Relaxed structures: P-6m2 TaN(10-10) on P212121 KAs(001)

5 cells of TaN(10-10) on 1 of KAs(001), with [1-21-6] along [100]; the film is strained by +1.8% and −1.1% in the plane and +0.0% along its normal. The learned potential PET-MAD placed the film on the substrate, for up to three pairs of terminations. DFT then relaxed up to 6 Å on each side of the interface, with the rest of the substrate held and the rest of the film rigid, and the same atoms of each slab alone.

The interface (16 As, 16 K, 25 N and 25 Ta atoms), relaxed in r2SCAN+rVV10:
82
Lattice="6.4013 0 0 0 6.6334 0 0 0 50.4" pbc="T T F"
K 4.195 2.47 7.5
As 1.051 2.151 8.58
K 5.985 5.923 8.976
As 2.663 0.422 9.424
As 5.836 2.9 10.295
K 2.613 4.042 10.809
As 4.288 1.169 11.172
K 1.107 0.986 12.332
K 5.315 4.332 13.179
As 2.109 4.491 14.342
K 3.821 0.719 14.695
As 0.594 6.214 15.279
As 3.795 3.736 16.033
K 0.62 2.598 16.617
As 5.31 5.459 16.971
K 2.114 5.618 18.133
K 4.287 2.302 18.954
As 1.091 2.142 20.117
K 5.781 5.914 20.471
As 2.607 0.419 21.055
As 5.807 2.897 21.809
K 2.58 4.036 22.392
As 4.292 1.174 22.746
K 1.087 1.015 23.909
K 5.34 4.182 24.78
As 2.048 4.464 25.828
K 3.724 0.653 26.271
As 0.523 6.208 26.792
As 3.666 3.654 27.481
As 5.324 5.241 28.376
K 5.954 2.014 29.348
K 2.111 5.449 29.604
N 6.386 0.127 32.099
N 2.53 1.434 32.118
N 5.101 2.761 32.096
N 1.259 4.098 32.099
N 3.797 5.428 32.114
Ta 3.177 3.434 32.749
Ta 5.733 4.762 32.73
Ta 4.453 0.778 32.754
Ta 0.619 2.108 32.773
Ta 1.893 6.096 32.796
N 3.177 0.118 34.493
N 5.734 1.444 34.485
N 1.896 2.773 34.485
N 4.457 4.097 34.476
N 0.611 5.422 34.485
Ta 1.254 0.781 35.332
Ta 3.816 2.108 35.325
Ta 6.374 3.436 35.324
Ta 2.537 4.758 35.329
Ta 5.096 6.085 35.323
N 6.376 0.117 37.025
N 2.535 1.443 37.025
N 5.096 2.77 37.025
N 1.255 4.097 37.025
N 3.816 5.423 37.025
Ta 4.455 0.781 37.872
Ta 0.614 2.108 37.872
Ta 3.174 3.435 37.872
Ta 5.735 4.761 37.872
Ta 1.894 6.088 37.872
N 3.174 0.119 39.552
N 5.735 1.445 39.552
N 1.894 2.772 39.552
N 4.455 4.099 39.552
N 0.614 5.425 39.552
Ta 1.257 0.782 40.403
Ta 3.817 2.108 40.403
Ta 6.378 3.435 40.403
Ta 2.537 4.762 40.403
Ta 5.098 6.088 40.403
N 6.379 0.114 42.086
N 2.538 1.441 42.086
N 5.098 2.768 42.086
N 1.258 4.094 42.086
N 3.818 5.421 42.086
Ta 4.458 0.778 42.913
Ta 0.617 2.105 42.913
Ta 3.178 3.431 42.913
Ta 5.738 4.758 42.913
Ta 1.897 6.085 42.913

The slab of P212121 KAs(001) alone (16 As and 16 K atoms), relaxed in r2SCAN+rVV10:
32
Lattice="6.4013 0 0 0 6.6334 0 0 0 35.84" pbc="T T F"
K 4.195 2.47 6.881
As 1.051 2.151 7.96
K 5.985 5.923 8.356
As 2.663 0.422 8.805
As 5.836 2.9 9.675
K 2.613 4.042 10.19
As 4.288 1.169 10.553
K 1.107 0.986 11.713
K 5.315 4.332 12.559
As 2.109 4.491 13.722
K 3.821 0.719 14.076
As 0.594 6.214 14.659
As 3.795 3.736 15.414
K 0.62 2.598 15.997
As 5.31 5.459 16.351
K 2.114 5.618 17.514
K 4.287 2.302 18.335
As 1.091 2.142 19.498
K 5.781 5.914 19.851
As 2.607 0.419 20.435
As 5.807 2.897 21.189
K 2.58 4.036 21.773
As 4.292 1.174 22.127
K 1.087 1.015 23.289
K 5.287 4.3 24.133
As 2.111 4.462 25.295
K 3.796 0.709 25.631
As 0.565 6.2 26.183
As 3.736 3.713 27.041
K 0.426 2.593 27.468
As 5.342 5.448 27.897
K 2.223 5.787 28.936

The strained slab of P-6m2 TaN(10-10) alone (25 N and 25 Ta atoms), relaxed in r2SCAN+rVV10:
50
Lattice="6.4013 0 0 0 6.6334 0 0 0 24" pbc="T T F"
N 6.374 0.116 6.623
N 2.533 1.442 6.623
N 5.094 2.769 6.623
N 1.253 4.096 6.623
N 3.813 5.422 6.623
Ta 4.454 0.779 7.216
Ta 0.613 2.106 7.216
Ta 3.173 3.433 7.216
Ta 5.734 4.759 7.216
Ta 1.893 6.086 7.216
N 3.173 0.116 8.975
N 5.733 1.442 8.975
N 1.893 2.769 8.975
N 4.453 4.096 8.975
N 0.612 5.422 8.975
Ta 1.252 0.779 9.808
Ta 3.813 2.106 9.808
Ta 6.373 3.432 9.808
Ta 2.533 4.759 9.808
Ta 5.093 6.086 9.808
N 6.373 0.116 11.505
N 2.533 1.442 11.505
N 5.093 2.769 11.505
N 1.252 4.096 11.505
N 3.813 5.423 11.505
Ta 4.452 0.78 12.352
Ta 0.611 2.107 12.352
Ta 3.172 3.434 12.352
Ta 5.732 4.76 12.352
Ta 1.891 6.087 12.352
N 3.172 0.118 14.032
N 5.732 1.444 14.032
N 1.891 2.771 14.032
N 4.452 4.098 14.032
N 0.611 5.425 14.032
Ta 1.254 0.781 14.883
Ta 3.814 2.107 14.883
Ta 6.375 3.434 14.883
Ta 2.534 4.761 14.883
Ta 5.095 6.087 14.883
N 6.376 0.113 16.567
N 2.535 1.44 16.567
N 5.096 2.767 16.567
N 1.255 4.093 16.567
N 3.815 5.42 16.567
Ta 4.455 0.777 17.394
Ta 0.615 2.104 17.394
Ta 3.175 3.43 17.394
Ta 5.736 4.757 17.394
Ta 1.895 6.084 17.394
